Relaxed crystal structures

Cu12Mo3O16(SO4)5 (Pm), relaxed in r2SCAN+U:
{"group": "Pm", "cell": {"a": 7.398, "b": 6.786, "c": 13.426, "beta": 90.19}, "sites": [["Cu", "1a", 0, 0, 0], ["Cu", "1a", 0.1404, 0, 0.2146], ["Cu", "1a", 0.4694, 0, 0.8302], ["Cu", "1a", 0.6437, 0, 0.6175], ["Cu", "1b", 0.1574, 0.5, 0.5068], ["Cu", "1b", 0.4689, 0.5, 0.1158], ["Cu", "1b", 0.6633, 0.5, 0.3289], ["Cu", "1b", 0.9917, 0.5, 0.7277], ["Cu", "2c", 0.3173, 0.2507, 0.6676], ["Cu", "2c", 0.8146, 0.2546, 0.1577], ["Mo", "1a", 0.0608, 0, 0.4748], ["Mo", "1a", 0.5598, 0, 0.3577], ["Mo", "1b", 0.5657, 0.5, 0.8618], ["S", "1a", 0.4854, 0, 0.0703], ["S", "1a", 0.9883, 0, 0.7642], ["S", "1b", 0.0759, 0.5, 0.9755], ["S", "1b", 0.1417, 0.5, 0.2605], ["S", "1b", 0.6519, 0.5, 0.5726], ["O", "1a", 0.0106, 0, 0.3485], ["O", "1a", 0.0682, 0, 0.8655], ["O", "1a", 0.2855, 0, 0.0751], ["O", "1a", 0.3523, 0, 0.2931], ["O", "1a", 0.4215, 0, 0.6898], ["O", "1a", 0.5104, 0, 0.4839], ["O", "1a", 0.5527, 0, 0.9672], ["O", "1a", 0.7896, 0, 0.7636], ["O", "1a", 0.8551, 0, 0.5395], ["O", "1a", 0.923, 0, 0.1329], ["O", "1b", 0.0875, 0.5, 0.3657], ["O", "1b", 0.12, 0.5, 0.8691], ["O", "1b", 0.2095, 0.5, 0.6488], ["O", "1b", 0.246, 0.5, 0.0331], ["O", "1b", 0.3413, 0.5, 0.2498], ["O", "1b", 0.5881, 0.5, 0.4685], ["O", "1b", 0.603, 0.5, 0.9899], ["O", "1b", 0.7041, 0.5, 0.1875], ["O", "1b", 0.7747, 0.5, 0.8008], ["O", "1b", 0.8505, 0.5, 0.5806], ["O", "2c", 0.0555, 0.1774, 0.7114], ["O", "2c", 0.0672, 0.3225, 0.211], ["O", "2c", 0.1847, 0.217, 0.5077], ["O", "2c", 0.4446, 0.2833, 0.8266], ["O", "2c", 0.5553, 0.1765, 0.1225], ["O", "2c", 0.5786, 0.3233, 0.6241], ["O", "2c", 0.6845, 0.2165, 0.3268], ["O", "2c", 0.9669, 0.321, 0.0023]]}

CuSO4 (Pnma), relaxed in r2SCAN+U:
{"group": "Pnma", "cell": {"a": 8.425, "b": 6.66, "c": 4.841}, "sites": [["Cu", "4a", 0, 0, 0], ["S", "4c", 0.1826, 0.25, 0.4515], ["O", "4c", 0.1312, 0.25, 0.7389], ["O", "4c", 0.3632, 0.25, 0.4337], ["O", "8d", 0.1305, 0.0652, 0.3119]]}

CuSO4 (C2/c), relaxed in r2SCAN+U:
{"group": "C2/c", "cell": {"a": 5.303, "b": 7.723, "c": 6.673, "beta": 97.1}, "sites": [["Cu", "4a", 0, 0, 0], ["S", "4e", 0, 0.3472, 0.25], ["O", "8f", 0.0042, 0.2441, 0.0658], ["O", "8f", 0.7708, 0.4608, 0.2289]]}

Cu2O(SO4) (I41/amd), relaxed in r2SCAN+U:
{"group": "I4_1/amd", "origin": 2, "cell": {"a": 5.523, "c": 11.443}, "sites": [["Cu", "8c", 0, 0, 0], ["S", "4b", 0, 0.25, 0.375], ["O", "4a", 0, 0.75, 0.125], ["O", "16h", 0, 0.0287, 0.303]]}

Cu2O(SO4) (P43212), relaxed in r2SCAN+U:
{"group": "P4_32_12", "cell": {"a": 5.5, "c": 11.474}, "sites": [["Cu", "8b", 0.248, 0.4898, 0.8737], ["S", "4a", 0.7191, 0.7191, 0], ["O", "4a", 0.2433, 0.2433, 0], ["O", "8b", 0.469, 0.7336, 0.9483], ["O", "8b", 0.9086, 0.7379, 0.912]]}

Cu2O(SO4) (C2/c), relaxed in r2SCAN+U:
{"group": "C2/c", "cell": {"a": 7.685, "b": 7.827, "c": 7.027, "beta": 125.21}, "sites": [["Cu", "4a", 0, 0, 0], ["Cu", "4d", 0.25, 0.25, 0.5], ["S", "4e", 0, 0.603, 0.25], ["O", "4e", 0, 0.122, 0.25], ["O", "8f", 0.3134, 0.9843, 0.1502], ["O", "8f", 0.489, 0.2072, 0.0717]]}

Cu2O(SO4) (C2/c), relaxed in HSE06:
{"group": "C2/c", "cell": {"a": 7.689, "b": 7.88, "c": 7.061, "beta": 125.4}, "sites": [["Cu", "4a", 0, 0, 0], ["Cu", "4d", 0.25, 0.25, 0.5], ["S", "4e", 0, 0.6014, 0.25], ["O", "4e", 0, 0.1226, 0.25], ["O", "8f", 0.3133, 0.9842, 0.1479], ["O", "8f", 0.4907, 0.2044, 0.0746]]}

CuMoO4 (C2/c), relaxed in r2SCAN+U:
{"group": "C2/c", "cell": {"a": 5.837, "b": 8.384, "c": 6.715, "beta": 97.15}, "sites": [["Cu", "4a", 0, 0, 0], ["Mo", "4e", 0, 0.3496, 0.25], ["O", "8f", 0.0057, 0.2292, 0.0376], ["O", "8f", 0.7494, 0.4744, 0.2204]]}

CuO (P42/m), relaxed in r2SCAN+U:
{"group": "P4_2/m", "cell": {"a": 5.415, "c": 5.479}, "sites": [["Cu", "2e", 0, 0, 0.25], ["Cu", "2c", 0, 0.5, 0], ["Cu", "4j", 0.455, 0.2488, 0], ["O", "8k", 0.1899, 0.3085, 0.2386]]}

CuMoO4 (P21), relaxed in r2SCAN+U:
{"group": "P2_1", "cell": {"a": 5.683, "b": 4.908, "c": 5.679, "beta": 118.24}, "sites": [["Cu", "2a", -0.0055, 0, 0.7532], ["Mo", "2a", 0.5313, 0.9172, 0.2671], ["O", "2a", 0.8243, 0.3317, 0.9046], ["O", "2a", 0.1919, 0.6627, 0.6064], ["O", "2a", 0.6413, 0.7612, 0.5858], ["O", "2a", 0.3589, 0.1845, 0.9066]]}

CuMoO3 (C2/c), relaxed in r2SCAN+U:
{"group": "C2/c", "cell": {"a": 9.204, "b": 4.992, "c": 5.738, "beta": 125.24}, "sites": [["Cu", "4e", 0, 0.2166, 0.25], ["Mo", "4c", 0.25, 0.25, 0], ["O", "4e", 0, 0.6109, 0.25], ["O", "8f", 0.1901, 0.0706, 0.2463]]}
